Relaxed structures from a DFT study of an adlayer of (CH3)3CN on Si-terminated hexagonal MoSi2(10-11)

They can include metastable forms and reference structures, such as a clean host or a free molecule. Learned potentials proposed many of the starting structures, and made any amorphous part.

A slab (C32H72Mo30N8Si70), relaxed in rev-vdW-DF2 with the first 45 atoms held:
212
Lattice="13.8718 0 0 -5.2924 12.8226 0 0 0 25" pbc="T T F"
Si 7.802 1.327 6.018
Si 2.546 1.763 6
Si 3.97 3.891 6.018
Si -1.287 4.328 6
Si 0.137 6.456 6.018
Si 8.752 6.892 6
Si -3.696 9.02 6.018
Si 4.919 9.457 6
Si 6.343 11.585 6.018
Si 1.086 12.021 6
Si 11.927 1.24 6.596
Si 8.094 3.804 6.596
Si 4.261 6.369 6.596
Si 0.429 8.933 6.596
Si -3.404 11.498 6.596
Si 5.538 2.025 7.139
Mo 0.258 2.458 7.148
Si 1.705 4.59 7.139
Mo 10.297 5.023 7.148
Si -2.128 7.154 7.139
Mo 6.464 7.587 7.148
Si 7.911 9.719 7.139
Mo 2.631 10.152 7.148
Si 4.079 12.283 7.139
Mo -1.202 12.716 7.148
Mo 9.633 1.958 7.717
Mo 5.8 4.523 7.717
Mo 1.968 7.087 7.717
Mo -1.865 9.652 7.717
Mo 8.174 12.216 7.717
Mo 7.054 0.176 8.287
Si 1.803 0.589 8.296
Mo 3.221 2.74 8.287
Si 11.842 3.153 8.296
Mo -0.612 5.305 8.287
Si 8.009 5.718 8.296
Mo 9.427 7.869 8.287
Si 4.176 8.282 8.296
Mo 5.594 10.434 8.287
Si 0.343 10.847 8.296
Si 11.172 0.112 8.839
Si 7.34 2.676 8.839
Si 3.507 5.241 8.839
Si -0.326 7.805 8.839
Si -4.159 10.37 8.839
Si -2.038 11.576 9.349
Si 4.662 0.877 9.391
Si 13.301 1.332 9.373
Si 0.854 3.443 9.429
Si 9.472 3.889 9.364
Si 10.912 5.988 9.427
Si 5.641 6.466 9.373
Si 7.05 8.571 9.428
Si 1.825 9.022 9.395
Si 3.248 11.111 9.433
Si 8.817 0.767 10.025
Si 4.956 3.343 10.034
Si 1.129 5.892 10.107
Si -2.7 8.44 10.132
Si 7.332 11.013 10.08
Si 2.376 1.611 10.545
Mo 11.015 1.946 10.519
Mo 7.17 4.534 10.509
Mo 3.324 7.107 10.461
Mo -0.469 9.652 10.481
Si 0.953 11.807 10.523
Mo -4.323 12.209 10.526
Si -1.423 4.133 10.601
Si 8.612 6.682 10.559
Si 4.771 9.2 10.682
Mo 6.518 1.488 11.091
Mo 2.735 4.079 11.204
Mo 8.89 9.167 11.169
Mo 5.039 11.726 11.195
Mo -1.111 6.614 11.259
Mo -1.418 12.524 11.532
Mo 0.067 2.231 11.591
Mo 10.107 4.749 11.583
Mo 6.366 7.345 11.638
Si 4.936 5.309 11.738
Si 1.067 7.863 11.732
Mo 2.479 9.91 11.723
Si -2.784 10.395 11.748
Si 12.599 0.111 11.782
Si 8.763 2.649 11.77
Si 4.19 2.102 12.185
Si 2.639 12.412 12.245
Si 0.487 4.695 12.292
Si 10.402 7.152 12.323
Si 6.444 9.813 12.401
Si 6.336 3.436 12.706
Si 1.659 0.454 12.823
Si 10.19 0.864 12.774
Si 11.707 2.951 12.849
Si 7.905 5.474 12.823
Si -1.196 8.982 12.842
Si 0.03 10.975 12.817
Si 8.73 11.167 12.829
Si 3.056 6.615 12.857
N 2.064 5.132 13.241
N -1.987 7.477 13.384
N 1.658 11.398 13.439
N 5.795 8.611 13.63
N 11.027 1.726 14.04
N 7.136 4.289 13.989
H 8.387 7.469 14.126
Si 3.841 8.596 14.096
N -4.281 12.09 14.059
H 5.986 0.869 14.316
H 1.947 2.512 14.289
H -0.688 5.202 14.258
H 4.139 3.477 14.356
H 8.533 9.205 14.414
H 11.448 4.957 14.486
H 7.418 1.869 14.598
H 0.507 3.469 14.597
C 2.312 4.61 14.647
H -1.824 11.075 14.628
H 4.426 5.191 14.742
H 8.696 0.09 14.797
H -0.289 1.548 14.757
H 9.077 2.443 14.791
H 6.393 6.234 14.77
C -1.778 6.992 14.819
C 8.072 8.285 14.791
H -3.095 9.867 14.819
H 7.094 12.262 14.809
C 1.55 3.342 14.886
C 3.769 4.334 14.937
C -1.549 5.495 14.875
H 0.298 7.727 14.854
C 6.565 8.363 14.913
C 1.584 11.756 14.915
H -0.435 12.55 15.023
C 5.886 0.1 15.09
H 5.341 12.19 15.072
H 3.002 0.717 15.166
C 8.079 2.452 15.239
H 9.521 4.725 15.19
H 9.995 6.754 15.209
C -2.639 10.75 15.285
H 3.618 11.204 15.288
C 11.526 1.32 15.387
C 7.551 3.863 15.354
C -0.629 7.761 15.445
H -0.01 10.401 15.355
H 6.828 10.414 15.402
C -3.672 11.853 15.408
C 2.979 12.091 15.389
C 6.273 12.629 15.439
H 2.3 6.628 15.501
C 6.118 7.026 15.473
C 12.925 1.872 15.572
H -0.991 2.968 15.6
H 0.751 5.745 15.627
H 5.039 6.991 15.629
H -0.92 8.808 15.581
H 1.623 9.705 15.584
C 1.834 5.643 15.658
C 10.851 7.256 15.658
N 3.393 8.59 15.68
C 1.007 10.602 15.703
H 8.457 8.103 15.803
H -3.236 8.321 15.761
C 6.327 9.549 15.841
C 2.318 0.295 15.918
C 8.661 4.769 15.872
H -1.366 5.185 15.916
H 5.268 9.774 15.941
H 1.598 3.091 15.955
H 3.843 4.077 16.002
H 8.328 5.806 15.968
H 6.015 0.556 16.084
H 5.675 3.055 16.11
H 1.589 1.06 16.198
H 8.109 1.972 16.223
H 8.684 10.499 16.207
H -2.23 10.477 16.272
C 6.408 3.826 16.379
H 6.61 6.838 16.437
H -0.415 7.353 16.443
H 2.976 12.407 16.441
H -0.529 1.536 16.534
H 10.519 2.912 16.521
H 5.898 4.785 16.496
C -4.678 11.427 16.48
H 6.425 12.279 16.47
C 10.723 1.837 16.597
H 9.785 1.296 16.744
H 2.108 5.293 16.665
H 10.999 6.84 16.668
H 8.449 12.203 16.676
H 2.912 0.045 16.811
H 6.758 9.372 16.839
H 0.936 10.882 16.766
H 8.989 4.43 16.867
C 3.328 8.608 17.151
H 1.117 8.771 17.258
H 6.837 3.547 17.355
H -4.128 11.243 17.416
H 11.338 1.672 17.496
H 4.185 6.597 17.451
H 1.731 7.13 17.537
H 4.534 10.463 17.476
H 2.779 10.69 17.624
H 5.348 7.92 17.749
C 1.93 8.193 17.698
C 4.3 7.617 17.844
C 3.602 9.993 17.807
H 1.914 8.368 18.785
H 4.057 7.59 18.918
H 3.673 9.851 18.896

A slab (C32H72Mo30N8Si70), relaxed in rev-vdW-DF2 with the first 45 atoms held:
212
Lattice="13.8718 0 0 -5.2924 12.8226 0 0 0 25" pbc="T T F"
Si 7.802 1.327 6.018
Si 2.546 1.763 6
Si 3.97 3.891 6.018
Si -1.287 4.328 6
Si 0.137 6.456 6.018
Si 8.752 6.892 6
Si -3.696 9.02 6.018
Si 4.919 9.457 6
Si 6.343 11.585 6.018
Si 1.086 12.021 6
Si 11.927 1.24 6.596
Si 8.094 3.804 6.596
Si 4.261 6.369 6.596
Si 0.429 8.933 6.596
Si -3.404 11.498 6.596
Si 5.538 2.025 7.139
Mo 0.258 2.458 7.148
Si 1.705 4.59 7.139
Mo 10.297 5.023 7.148
Si -2.128 7.154 7.139
Mo 6.464 7.587 7.148
Si 7.911 9.719 7.139
Mo 2.631 10.152 7.148
Si 4.079 12.283 7.139
Mo -1.202 12.716 7.148
Mo 9.633 1.958 7.717
Mo 5.8 4.523 7.717
Mo 1.968 7.087 7.717
Mo -1.865 9.652 7.717
Mo 8.174 12.216 7.717
Mo 7.054 0.176 8.287
Si 1.803 0.589 8.296
Mo 3.221 2.74 8.287
Si 11.842 3.153 8.296
Mo -0.612 5.305 8.287
Si 8.009 5.718 8.296
Mo 9.427 7.869 8.287
Si 4.176 8.282 8.296
Mo 5.594 10.434 8.287
Si 0.343 10.847 8.296
Si 11.172 0.112 8.839
Si 7.34 2.676 8.839
Si 3.507 5.241 8.839
Si -0.326 7.805 8.839
Si -4.159 10.37 8.839
Si -2.024 11.584 9.344
Si 4.698 0.899 9.361
Si 13.307 1.331 9.361
Si 0.84 3.466 9.406
Si 9.467 3.887 9.364
Si 10.894 5.994 9.416
Si 5.641 6.458 9.376
Si 7.07 8.561 9.407
Si 1.826 9.004 9.402
Si 3.25 11.116 9.408
Si 8.828 0.774 10.019
Si 4.983 3.387 9.991
Si 7.375 11.053 10.024
Si 1.149 5.952 10.094
Si -2.675 8.433 10.061
Si 2.373 1.567 10.523
Mo 11.019 1.943 10.547
Mo 7.188 4.542 10.523
Si 8.607 6.686 10.543
Mo -0.457 9.669 10.495
Si 0.999 11.825 10.501
Si -1.479 4.13 10.554
Si 4.811 9.238 10.555
Mo -4.283 12.222 10.606
Mo 3.379 7.102 10.651
Mo 6.556 1.508 11.103
Mo 2.694 4.04 11.142
Mo 8.893 9.177 11.114
Mo -1.146 6.615 11.221
Mo 5.049 11.736 11.152
Mo -1.308 12.499 11.513
Mo 0.005 2.299 11.573
Mo 10.084 4.755 11.591
Mo 6.364 7.332 11.62
Mo 2.53 9.909 11.666
Si -2.739 10.266 11.706
Si 12.585 0.13 11.784
Si 8.771 2.651 11.783
Si 4.946 5.267 11.773
Si 1.095 7.83 11.906
Si 4.295 2.122 12.025
Si 0.362 4.685 12.148
Si 10.379 7.2 12.247
Si 6.545 9.86 12.205
Si 2.663 12.409 12.242
Si 6.313 3.492 12.737
Si 10.191 0.803 12.843
Si 0.089 10.9 12.781
Si 8.606 11.233 12.846
H 2.002 2.074 12.874
Si 11.593 2.955 12.869
Si 7.878 5.493 12.882
Si -1.185 8.922 12.907
Si 2.665 6.213 13.004
Si -3.133 12.431 12.952
Si 4.095 8.389 13.118
N 1.795 4.688 13.329
N -2.113 7.49 13.424
N 5.904 8.682 13.436
N 1.701 11.322 13.42
H 0.283 2.402 13.564
C 1.391 2.305 13.76
H 8.439 7.854 13.978
N 10.975 1.708 14.111
N 7.024 4.359 14.075
H -1.397 4.914 14.069
H 3.811 2.51 14.238
N -4.206 11.902 14.198
H -0.061 6.076 14.275
N 3.471 7.093 14.283
C 1.92 3.6 14.37
H 8.605 9.555 14.441
H 6.435 0.854 14.478
H 1.456 1.491 14.479
H 7.992 1.983 14.532
H 4.02 4.233 14.573
H 10.255 5.379 14.604
C -0.999 5.724 14.702
C 8.121 8.612 14.707
C 3.375 3.369 14.776
C -2.001 6.833 14.783
C 6.599 8.657 14.779
H 13.051 0.287 14.905
H 9.278 3.13 14.861
H -1.857 10.854 14.937
H 3.775 11.151 14.856
C 1.675 11.609 14.901
H -0.235 12.663 14.924
H 8.694 0.042 15.002
H 1.088 7.836 14.952
H 6.724 10.799 15.016
C 6.118 0.037 15.138
H -0.402 1.991 15.068
H 6.882 6.571 15.056
H -3.151 9.664 15.119
C 10.563 6.217 15.243
C 8.345 2.724 15.26
H 5.244 7.042 15.32
H 9.769 6.966 15.258
C 3.095 11.868 15.333
C 7.325 3.826 15.435
H 1.428 9.521 15.366
H 3.019 0.471 15.466
C 12.895 1.19 15.506
C 11.439 1.597 15.532
H 5.587 2.505 15.471
H 0.044 3.797 15.479
C 6.264 7.361 15.488
C 6.225 9.95 15.51
H 5.156 10.144 15.482
H 11.64 3.765 15.594
H 1.158 6.227 15.638
H -0.881 8.574 15.561
H -0.045 10.475 15.573
C -2.71 10.561 15.567
C -3.739 11.665 15.614
C 1.114 3.786 15.669
H -0.83 5.349 15.715
C 3.031 7.261 15.737
H 8.476 8.332 15.712
H 3.409 9.403 15.658
C 1.043 10.479 15.698
H 3.437 3.12 15.843
C 1.514 7.242 15.769
C -1.58 7.801 15.902
H 5.474 12.385 15.918
H 8.568 5.557 15.97
C 6.071 3.26 16.096
C 2.256 0.096 16.165
H 6.213 0.358 16.188
H 8.534 2.219 16.217
H 1.391 4.668 16.245
H 1.324 2.918 16.309
C 11.367 2.948 16.268
H 5.362 4.065 16.315
H 3.292 5.149 16.292
H 10.703 5.849 16.271
H -2.456 8.282 16.342
C 10.731 0.55 16.388
H 1.549 0.901 16.4
C 7.882 4.851 16.436
C 3.519 8.57 16.356
H 3.203 11.816 16.426
H 13.264 1.037 16.531
H 8.782 10.194 16.502
H 9.697 0.809 16.617
H 6.49 7.44 16.562
H 6.548 9.926 16.561
H -2.345 10.329 16.578
C 9.047 11.247 16.617
H 8.137 11.845 16.551
H 10.376 3.166 16.677
C 3.51 6.14 16.683
H -1.095 7.227 16.703
H 1.131 7.612 16.731
H 4.557 8.51 16.686
H 1.26 10.605 16.771
H 7.081 5.415 16.926
H 4.58 6.193 16.909
H 6.35 2.783 17.05
H 12.081 2.944 17.108
H -2.519 12.648 17.099
H 8.431 4.312 17.224
H 2.906 8.797 17.24
H 11.27 0.484 17.348
H 2.968 6.251 17.638
H -4.413 11.368 17.632

A slab (C32H72Mo30N8Si70), relaxed in rev-vdW-DF2 with the first 45 atoms held:
212
Lattice="13.8718 0 0 -5.2924 12.8226 0 0 0 25" pbc="T T F"
Si 7.802 1.327 6.018
Si 2.546 1.763 6
Si 3.97 3.891 6.018
Si -1.287 4.328 6
Si 0.137 6.456 6.018
Si 8.752 6.892 6
Si -3.696 9.02 6.018
Si 4.919 9.457 6
Si 6.343 11.585 6.018
Si 1.086 12.021 6
Si 11.927 1.24 6.596
Si 8.094 3.804 6.596
Si 4.261 6.369 6.596
Si 0.429 8.933 6.596
Si -3.404 11.498 6.596
Si 5.538 2.025 7.139
Mo 0.258 2.458 7.148
Si 1.705 4.59 7.139
Mo 10.297 5.023 7.148
Si -2.128 7.154 7.139
Mo 6.464 7.587 7.148
Si 7.911 9.719 7.139
Mo 2.631 10.152 7.148
Si 4.079 12.283 7.139
Mo -1.202 12.716 7.148
Mo 9.633 1.958 7.717
Mo 5.8 4.523 7.717
Mo 1.968 7.087 7.717
Mo -1.865 9.652 7.717
Mo 8.174 12.216 7.717
Mo 7.054 0.176 8.287
Si 1.803 0.589 8.296
Mo 3.221 2.74 8.287
Si 11.842 3.153 8.296
Mo -0.612 5.305 8.287
Si 8.009 5.718 8.296
Mo 9.427 7.869 8.287
Si 4.176 8.282 8.296
Mo 5.594 10.434 8.287
Si 0.343 10.847 8.296
Si 11.172 0.112 8.839
Si 7.34 2.676 8.839
Si 3.507 5.241 8.839
Si -0.326 7.805 8.839
Si -4.159 10.37 8.839
Si -2.024 11.585 9.344
Si 4.698 0.899 9.362
Si 13.307 1.332 9.361
Si 0.84 3.466 9.406
Si 9.468 3.887 9.363
Si 10.895 5.994 9.416
Si 5.641 6.458 9.375
Si 7.07 8.561 9.407
Si 1.826 9.004 9.402
Si 3.249 11.117 9.408
Si 8.828 0.774 10.02
Si 4.984 3.387 9.99
Si 7.374 11.054 10.024
Si 1.149 5.952 10.094
Si -2.675 8.433 10.061
Si 2.371 1.567 10.524
Mo 11.019 1.944 10.546
Mo 7.189 4.543 10.523
Si 8.608 6.687 10.543
Mo -0.458 9.669 10.496
Si 0.998 11.826 10.503
Si -1.478 4.132 10.554
Mo 3.379 7.102 10.649
Si 4.81 9.239 10.553
Mo -4.284 12.223 10.606
Mo 6.555 1.509 11.104
Mo 2.695 4.04 11.141
Mo 8.893 9.177 11.114
Mo -1.145 6.615 11.223
Mo 5.048 11.737 11.153
Mo -1.309 12.499 11.513
Mo 0.005 2.301 11.574
Mo 10.084 4.756 11.591
Mo 6.364 7.333 11.618
Mo 2.529 9.911 11.666
Si -2.742 10.267 11.705
Si 12.583 0.132 11.784
Si 8.771 2.652 11.782
Si 4.947 5.267 11.772
Si 1.095 7.832 11.903
Si 4.294 2.123 12.022
Si 0.363 4.686 12.15
Si 10.38 7.201 12.249
Si 6.544 9.86 12.202
Si 2.661 12.409 12.247
Si 6.315 3.493 12.737
Si 10.19 0.807 12.845
Si 0.089 10.902 12.783
Si 8.602 11.236 12.843
H 2.002 2.067 12.885
Si 11.592 2.959 12.866
Si 7.878 5.496 12.882
Si -1.189 8.93 12.909
Si 2.671 6.213 12.999
Si -3.134 12.43 12.954
Si 4.094 8.391 13.111
N 1.803 4.688 13.326
N -2.108 7.491 13.422
N 5.901 8.681 13.431
N 1.696 11.327 13.429
H 0.285 2.412 13.566
C 1.391 2.309 13.767
H 8.434 7.86 13.99
N 10.973 1.717 14.11
N 7.025 4.362 14.075
H -1.428 4.907 14.078
H 3.814 2.496 14.235
N -4.214 11.905 14.195
H -0.072 6.045 14.28
N 3.474 7.098 14.276
C 1.932 3.603 14.37
H 8.588 9.564 14.442
H 6.417 0.87 14.467
H 1.445 1.498 14.491
H 7.975 1.987 14.531
H 4.037 4.221 14.554
H 10.234 5.418 14.615
C -1.017 5.713 14.708
C 8.109 8.621 14.713
C 3.388 3.363 14.767
C -1.997 6.841 14.784
C 6.587 8.661 14.777
H 13.106 0.38 14.879
H 9.273 3.119 14.862
H 1.092 7.852 14.933
H 3.757 11.174 14.888
C 1.655 11.627 14.909
H -0.255 12.679 14.901
H 8.671 0.065 15.014
H -1.897 10.802 14.961
H 6.712 10.801 15.005
C 6.095 0.056 15.127
H -0.43 2.1 15.082
H 6.874 6.575 15.06
H -3.219 9.645 15.152
C 8.336 2.722 15.261
C 10.559 6.249 15.253
H 5.235 7.043 15.325
H 9.778 7.012 15.274
C 7.328 3.834 15.436
H 1.388 9.54 15.395
H 5.136 10.152 15.447
C 3.071 11.893 15.352
H 3.023 0.448 15.463
C 12.907 1.26 15.501
C 11.437 1.611 15.531
H 5.584 2.521 15.495
H 0.075 3.847 15.507
C 6.254 7.366 15.49
H -0.864 8.583 15.544
C 6.204 9.957 15.496
H 11.549 3.786 15.611
H 1.157 6.234 15.6
H 3.375 9.417 15.64
C -2.76 10.539 15.589
H -0.075 10.513 15.589
C -3.764 11.668 15.615
C 1.146 3.807 15.679
H -0.856 5.339 15.723
C 1.512 7.248 15.747
C 3.027 7.272 15.726
H 8.461 8.351 15.722
C 1.013 10.507 15.714
H 3.453 3.122 15.835
H 8.57 5.571 15.949
C -1.557 7.809 15.895
H 5.495 12.384 15.874
C 6.073 3.282 16.108
C 2.254 0.087 16.164
H 6.177 0.382 16.177
H 8.521 2.21 16.216
H 1.457 4.683 16.249
H 1.343 2.935 16.317
C 11.327 2.953 16.283
H 5.368 4.093 16.319
H 3.369 5.165 16.262
H 10.699 5.877 16.281
C 3.501 8.588 16.34
C 10.754 0.536 16.371
H 1.561 0.905 16.396
C 7.896 4.863 16.427
H -2.425 8.29 16.35
H 3.169 11.851 16.446
H 13.283 1.104 16.522
H 8.725 10.232 16.513
H 8.098 11.89 16.508
H 9.721 0.784 16.619
H 6.481 7.449 16.564
H 6.507 9.94 16.554
H -2.407 10.315 16.607
C 9 11.285 16.609
H 10.339 3.125 16.721
C 3.51 6.159 16.682
H -1.059 7.237 16.69
H 1.123 7.606 16.71
H 4.541 8.543 16.665
H 1.23 10.642 16.786
H 7.1 5.424 16.928
H 4.562 6.262 16.967
H 6.353 2.816 17.067
H 12.062 2.971 17.104
H -2.527 12.633 17.099
H 8.46 4.329 17.208
H 2.889 8.809 17.227
H 11.305 0.45 17.321
H 2.914 6.222 17.608
H -4.481 11.426 17.629

A slab (C32H72Mo30N8Si70), relaxed in rev-vdW-DF2 with the first 45 atoms held:
212
Lattice="13.8718 0 0 -5.2924 12.8226 0 0 0 25" pbc="T T F"
Si 7.802 1.327 6.018
Si 2.546 1.763 6
Si 3.97 3.891 6.018
Si -1.287 4.328 6
Si 0.137 6.456 6.018
Si 8.752 6.892 6
Si -3.696 9.02 6.018
Si 4.919 9.457 6
Si 6.343 11.585 6.018
Si 1.086 12.021 6
Si 11.927 1.24 6.596
Si 8.094 3.804 6.596
Si 4.261 6.369 6.596
Si 0.429 8.933 6.596
Si -3.404 11.498 6.596
Si 5.538 2.025 7.139
Mo 0.258 2.458 7.148
Si 1.705 4.59 7.139
Mo 10.297 5.023 7.148
Si -2.128 7.154 7.139
Mo 6.464 7.587 7.148
Si 7.911 9.719 7.139
Mo 2.631 10.152 7.148
Si 4.079 12.283 7.139
Mo -1.202 12.716 7.148
Mo 9.633 1.958 7.717
Mo 5.8 4.523 7.717
Mo 1.968 7.087 7.717
Mo -1.865 9.652 7.717
Mo 8.174 12.216 7.717
Mo 7.054 0.176 8.287
Si 1.803 0.589 8.296
Mo 3.221 2.74 8.287
Si 11.842 3.153 8.296
Mo -0.612 5.305 8.287
Si 8.009 5.718 8.296
Mo 9.427 7.869 8.287
Si 4.176 8.282 8.296
Mo 5.594 10.434 8.287
Si 0.343 10.847 8.296
Si 11.172 0.112 8.839
Si 7.34 2.676 8.839
Si 3.507 5.241 8.839
Si -0.326 7.805 8.839
Si -4.159 10.37 8.839
Si 1.799 9.028 9.347
Si 4.691 0.871 9.408
Si 13.3 1.325 9.37
Si 0.858 3.436 9.39
Si 9.475 3.9 9.376
Si 10.898 6.032 9.407
Si 5.651 6.459 9.366
Si 7.061 8.573 9.411
Si 3.251 11.123 9.403
Si -2.022 11.575 9.377
Si 4.988 3.331 10.044
Si 1.153 5.912 9.984
Si 8.817 0.735 10.077
Si -2.688 8.476 10.13
Si 7.357 11.05 10.09
Si 2.421 1.563 10.493
Si -1.42 4.152 10.497
Mo 3.344 7.075 10.492
Si 4.745 9.251 10.536
Si 0.968 11.829 10.465
Mo 11.025 1.948 10.612
Mo 7.21 4.516 10.604
Si 8.613 6.675 10.628
Mo -0.484 9.674 10.603
Mo -4.291 12.204 10.623
Mo 6.519 1.455 11.146
Mo 2.71 4.03 11.116
Mo -1.099 6.61 11.137
Mo 8.864 9.147 11.175
Mo 5.067 11.723 11.187
Mo 2.458 9.9 11.54
Mo 0.117 2.25 11.556
Mo 10.196 4.772 11.597
Mo 6.211 7.417 11.596
Mo -1.348 12.514 11.566
Si 8.712 2.587 11.727
Si 4.889 5.291 11.743
Si 1.072 7.838 11.698
Si 12.579 0.147 11.824
Si -2.844 10.406 11.772
Si 0.412 4.669 12.079
Si 4.128 2.098 12.232
Si 6.526 9.82 12.15
Si 10.622 7.177 12.29
Si 2.74 12.316 12.282
Si 6.126 3.51 12.743
Si 2.419 6.027 12.692
Si 0.441 10.979 12.737
Si 1.745 0.662 12.822
Si 11.872 3.115 12.782
Si 3.935 8.051 12.782
Si 8.744 11.496 13.037
Si 10.18 1.354 13.062
Si 8.333 4.646 13.077
Si -1.324 9.304 13.102
H 8.331 7.237 13.22
N 7.932 9.914 13.317
N 4.286 12.534 13.309
N -1.789 7.608 13.421
H 6.564 7.486 13.726
N 3.151 6.911 14
C 7.649 7.546 14.025
H 5.08 9.872 14.042
N 7.033 4.155 14.137
H -1.846 4.979 14.063
H -0.109 5.379 14.064
H 3.36 10.128 14.115
N 11.11 2.215 14.228
N -0.386 10.297 14.195
N -4.211 12.413 14.177
H 10.124 8.527 14.31
H 0.763 7.46 14.437
H 6.652 11.345 14.381
C 8.014 8.961 14.486
C -1.061 5.517 14.602
C 4.293 10.39 14.609
C 4.581 11.868 14.631
C -1.346 6.978 14.731
H 11.706 0.21 14.843
H -0.472 3.375 14.832
H 5.403 5.714 14.823
H 0.763 12.686 14.753
H 7.393 1.649 14.858
H 3.057 4.37 14.89
H 7.738 6.839 14.861
H 2.078 10.93 14.911
C 9.427 9.009 14.998
C 6.048 12.016 14.988
H -4.134 10.049 15.115
H 3.017 1.298 15.249
H 1.437 2.075 15.155
H 5.202 2.448 15.231
H 8.856 2.579 15.208
H 10.535 4.583 15.164
C -0.02 7.533 15.204
H -0.913 12.745 15.249
H -0.505 1.72 15.287
C 3.429 6.476 15.385
H 5.362 7.378 15.447
H -2.281 11.348 15.365
C 7.002 3.636 15.531
H 1.636 5.243 15.507
H -0.1 8.554 15.532
H 1.681 9.329 15.506
H 6.078 9.286 15.518
C 0.073 10.783 15.55
C 0.057 12.326 15.519
H 2.704 12.577 15.486
C 7.836 2.378 15.551
C 11.478 2.636 15.638
C -0.864 2.701 15.596
H -0.916 5.113 15.604
C 2.724 5.13 15.617
C 4.932 6.376 15.559
H 4.282 10.009 15.638
C -3.921 12.724 15.613
C 2.009 1.308 15.689
H 10.553 6.72 15.662
C 7.144 9.251 15.724
C 1.531 10.394 15.678
C 3.768 12.559 15.711
H 9.405 0.758 15.787
C 5.588 3.201 15.937
C -2.341 7.165 15.88
H 4.878 4.024 15.981
C 10.785 3.956 16.025
H 9.476 8.521 15.975
H 6.173 11.729 16.038
H 8.496 5.109 16.124
H 0.279 6.921 16.067
H -2.469 8.222 16.117
H 7.441 10.174 16.225
C -2.905 11.736 16.172
H 13.188 0.362 16.298
H 3.48 8.423 16.381
H 7.319 8.427 16.433
C 7.564 4.677 16.511
C 2.99 7.45 16.497
H 0.373 12.734 16.493
H 7.859 1.94 16.561
H -0.428 2.969 16.572
H 9.859 3.731 16.555
H 2.92 4.754 16.634
H 5.154 6.036 16.579
H 1.913 7.606 16.553
H 8.46 11.548 16.646
C -5.11 12.598 16.57
H 2.109 1.614 16.743
H 11.408 4.525 16.727
H 6.869 5.497 16.694
H -1.626 9.83 16.667
H 1.933 10.667 16.666
H -3.396 10.894 16.674
H 3.919 12.07 16.687
H 11.473 0.716 16.843
H -1.931 6.678 16.778
C -0.616 10.207 16.823
C 11.144 1.753 16.877
H 5.631 2.729 16.932
H -2.278 12.227 16.927
H 10.082 1.776 17.137
H -0.02 9.391 17.253
H 7.786 4.201 17.479
H 3.314 7.032 17.464
H 0.51 0.091 17.574
H -0.664 10.994 17.587
H 11.673 2.234 17.716
